Relaxed structures: Pm-3m Sr3SnO(110) on P-62m Pt2Ge(10-10)

4 cells of Sr3SnO(110) on 6 of Pt2Ge(10-10), with [1-10] along [0001]; the film is strained by −1.9% and −2.2% in the plane and +1.1% along its normal. The learned potential PET-MAD placed the film on the substrate, for up to three pairs of terminations. DFT then relaxed up to 6 Å on each side of the interface, with the rest of the substrate held and the rest of the film rigid, and the same atoms of each slab alone.

The interface (36 Ge, 16 O, 72 Pt, 16 Sn and 48 Sr atoms), relaxed in r2SCAN+rVV10:
188
Lattice="7.0961 0 0 0 20.1345 0 0 0 40.32" pbc="T T F"
Pt 3.512 1.505 7.341
Pt 7.06 1.505 7.341
Ge 1.739 6.393 7.322
Ge 5.287 6.393 7.322
Pt 3.512 8.217 7.341
Pt 7.06 8.217 7.341
Ge 1.739 13.105 7.322
Ge 5.287 13.105 7.322
Pt 3.512 14.928 7.341
Pt 7.06 14.928 7.341
Ge 1.739 19.816 7.322
Ge 5.287 19.816 7.322
Pt 1.738 3.821 7.679
Pt 5.286 3.821 7.679
Pt 1.738 10.533 7.679
Pt 5.286 10.533 7.679
Pt 1.738 17.244 7.679
Pt 5.286 17.244 7.679
Pt 3.51 5.72 9.018
Pt 7.058 5.72 9.018
Pt 3.51 12.432 9.018
Pt 7.058 12.432 9.018
Pt 3.51 19.143 9.018
Pt 7.058 19.143 9.018
Ge 3.515 3.205 9.292
Ge 7.063 3.205 9.292
Ge 3.515 9.917 9.292
Ge 7.063 9.917 9.292
Ge 3.515 16.628 9.292
Ge 7.063 16.628 9.292
Pt 1.736 1.286 9.471
Pt 5.284 1.286 9.471
Pt 1.736 7.998 9.471
Pt 5.284 7.998 9.471
Pt 1.736 14.709 9.471
Pt 5.284 14.709 9.471
Pt 1.739 4.239 10.922
Pt 5.287 4.239 10.922
Pt 1.739 10.95 10.922
Pt 5.287 10.95 10.922
Pt 1.739 17.662 10.922
Pt 5.287 17.662 10.922
Ge 1.851 6.584 11.352
Ge 5.399 6.584 11.352
Ge 1.851 13.296 11.352
Ge 5.399 13.296 11.352
Ge 1.851 20.007 11.352
Ge 5.399 20.007 11.352
Pt 3.529 2.062 11.559
Pt 7.077 2.062 11.559
Pt 3.529 8.774 11.559
Pt 7.077 8.774 11.559
Pt 3.529 15.485 11.559
Pt 7.077 15.485 11.559
Pt 3.546 5.427 12.797
Pt 0.01 5.505 12.772
Pt 3.6 12.007 12.836
Pt 0.029 12.183 12.788
Pt 3.623 18.828 12.949
Pt 7.076 18.684 13.047
Ge 1.798 9.94 13.123
Ge 1.877 3.315 13.165
Ge 5.062 3.35 13.208
Ge 5.259 10.032 13.191
Ge 2.025 16.727 13.185
Ge 5.212 16.832 13.314
Pt 1.703 0.868 13.519
Pt 5.36 0.896 13.489
Pt 5.16 14.327 13.532
Pt 5.072 7.629 13.599
Pt 2.014 7.581 13.695
Pt 2.199 14.191 13.702
Pt 7.021 2.89 14.616
Pt 0.167 15.934 14.592
Pt 7.05 9.32 14.861
Ge 0.03 13.419 14.885
Pt 1.801 5.004 15.022
Ge 7.008 6.733 14.95
Pt 1.863 11.466 15.005
Ge 3.517 0.116 15.141
Pt 5.083 5.065 15.083
Pt 5.231 11.616 15.132
Pt 2.182 18.175 15.253
Pt 3.449 2.647 15.391
Ge 7.03 19.379 15.371
Pt 3.809 15.858 15.488
Pt 3.326 9.202 15.753
Ge 3.511 13.306 15.811
Ge 3.348 6.714 15.941
Pt 4.923 18.384 16.173
Pt 5.577 1.036 16.303
Pt 1.277 1.064 16.37
Ge 1.594 15.547 16.674
Pt 5.683 14.199 16.793
Ge 5.381 3.334 16.885
Ge 1.606 3.429 16.898
Pt 5.478 7.463 16.937
Pt 1.157 7.767 16.939
Ge 5.372 9.841 16.901
Ge 1.133 10.272 17.126
Pt 0.35 17.561 17.138
Pt 1.227 13.203 17.151
Pt 6.91 5.158 17.34
Pt 3.313 11.355 17.795
Ge 5.485 16.395 17.849
Pt 2.513 5.55 17.997
Pt 6.149 11.797 17.957
Pt 3.116 17.034 17.985
Sr 2.831 19.908 18.521
Sr 6.354 19.739 18.842
Sr 3.321 8.504 19.082
Sr 3.396 14.245 19.096
Sn 4.758 4.989 19.235
Sr 0.945 2.822 19.784
Sr 0.426 6.876 19.941
Sr 1.205 11.721 20.133
Sr 1.026 16.914 20.244
Sn 4.756 11.409 20.272
O 1.096 19.61 20.444
Sn 4.522 17.142 20.519
Sn 4.595 2.149 20.567
O 1.374 9.151 20.742
O 1.376 14.362 20.71
O 1.016 4.78 20.964
Sr 6.452 14.36 22
Sr 2.815 19.782 22.193
Sr 2.892 4.674 22.262
Sr 6.626 9.415 22.338
Sr 6.543 19.808 22.317
Sr 6.473 4.395 22.509
Sr 2.876 9.424 22.512
Sr 2.763 14.556 22.56
Sr 4.736 17.102 24.043
Sn 1.115 17.101 24.143
O 4.699 19.633 24.138
Sr 4.609 1.999 24.248
O 4.752 9.494 24.219
Sn 1.144 11.978 24.172
Sr 4.754 12.026 24.183
O 4.718 14.513 24.185
Sn 1.128 1.999 24.29
O 4.682 4.548 24.277
Sn 1.146 7.005 24.294
Sr 4.747 7.003 24.404
Sr 2.939 4.494 26.033
Sr 6.487 4.494 26.033
Sr 2.939 9.527 26.033
Sr 6.487 9.527 26.033
Sr 2.939 14.561 26.033
Sr 6.487 14.561 26.033
Sr 2.939 19.595 26.033
Sr 6.487 19.595 26.033
Sr 1.2 1.979 27.856
Sn 4.663 1.98 27.854
O 1.16 4.493 27.858
Sr 1.2 7.012 27.856
Sn 4.663 7.013 27.854
O 1.16 9.527 27.858
Sr 1.2 12.046 27.856
Sn 4.663 12.047 27.854
O 1.16 14.561 27.858
Sr 1.2 17.079 27.856
Sn 4.663 17.08 27.854
O 1.16 19.594 27.858
Sr 6.348 4.496 29.547
Sr 6.348 9.529 29.547
Sr 6.348 14.563 29.547
Sr 6.348 19.597 29.547
Sr 2.853 4.495 29.884
Sr 2.853 9.529 29.884
Sr 2.853 14.562 29.884
Sr 2.853 19.596 29.884
Sn 1.071 1.979 31.405
Sn 1.071 7.013 31.405
Sn 1.071 12.047 31.405
Sn 1.071 17.08 31.405
O 4.926 4.497 31.568
O 4.926 9.531 31.568
O 4.926 14.565 31.568
O 4.926 19.598 31.568
Sr 4.538 1.98 31.717
Sr 4.538 7.014 31.717
Sr 4.538 12.048 31.717
Sr 4.538 17.081 31.717
Sr 6.931 4.498 32.978
Sr 6.931 9.531 32.978
Sr 6.931 14.565 32.978
Sr 6.931 19.599 32.978

The strained slab of Pm-3m Sr3SnO(110) alone (16 O, 16 Sn and 48 Sr atoms), relaxed in r2SCAN+rVV10:
80
Lattice="7.0961 0 0 0 20.1345 0 0 0 28" pbc="T T F"
Sr 3.388 4.511 7.053
Sr 3.384 9.545 7.054
Sr 3.386 14.579 7.054
Sr 3.386 19.612 7.054
Sr 1.016 1.995 8.402
Sr 1.016 7.026 8.401
Sr 1.017 12.063 8.404
Sr 1.016 17.095 8.402
O 1.411 4.511 8.501
O 1.408 9.544 8.504
O 1.41 14.579 8.503
O 1.41 19.612 8.502
Sn 4.631 1.994 8.635
Sn 4.631 7.028 8.634
Sn 4.631 12.062 8.635
Sn 4.631 17.096 8.635
Sr 6.435 4.51 10.177
Sr 6.437 9.544 10.173
Sr 6.435 14.578 10.176
Sr 6.436 19.612 10.175
Sr 2.834 4.511 10.48
Sr 2.834 9.543 10.481
Sr 2.834 14.579 10.481
Sr 2.834 19.612 10.48
Sn 1.123 1.994 12.16
Sr 4.748 1.993 12.178
O 4.734 4.51 12.183
Sn 1.123 7.027 12.16
Sr 4.749 7.027 12.178
O 4.734 9.543 12.184
Sn 1.123 12.061 12.159
Sr 4.748 12.06 12.177
O 4.734 14.578 12.184
Sn 1.123 17.095 12.16
Sr 4.749 17.095 12.178
O 4.734 19.611 12.184
Sr 2.958 4.51 14.003
Sr 6.506 4.51 14.003
Sr 2.958 9.543 14.003
Sr 6.506 9.543 14.003
Sr 2.958 14.577 14.003
Sr 6.506 14.577 14.003
Sr 2.958 19.61 14.003
Sr 6.506 19.61 14.003
Sr 1.219 1.994 15.826
Sn 4.682 1.995 15.825
O 1.179 4.509 15.828
Sr 1.219 7.028 15.826
Sn 4.682 7.029 15.825
O 1.179 9.543 15.828
Sr 1.219 12.062 15.826
Sn 4.682 12.062 15.825
O 1.179 14.576 15.828
Sr 1.219 17.095 15.826
Sn 4.682 17.096 15.825
O 1.179 19.61 15.828
Sr 6.367 4.511 17.518
Sr 6.367 9.545 17.518
Sr 6.367 14.579 17.518
Sr 6.367 19.612 17.518
Sr 2.872 4.511 17.855
Sr 2.872 9.544 17.855
Sr 2.872 14.578 17.855
Sr 2.872 19.612 17.855
Sn 1.089 1.995 19.375
Sn 1.089 7.029 19.375
Sn 1.089 12.062 19.375
Sn 1.089 17.096 19.375
O 4.945 4.513 19.538
O 4.945 9.547 19.538
O 4.945 14.58 19.538
O 4.945 19.614 19.538
Sr 4.557 1.996 19.687
Sr 4.557 7.03 19.687
Sr 4.557 12.063 19.687
Sr 4.557 17.097 19.687
Sr 6.949 4.513 20.948
Sr 6.949 9.547 20.948
Sr 6.949 14.581 20.948
Sr 6.949 19.614 20.948
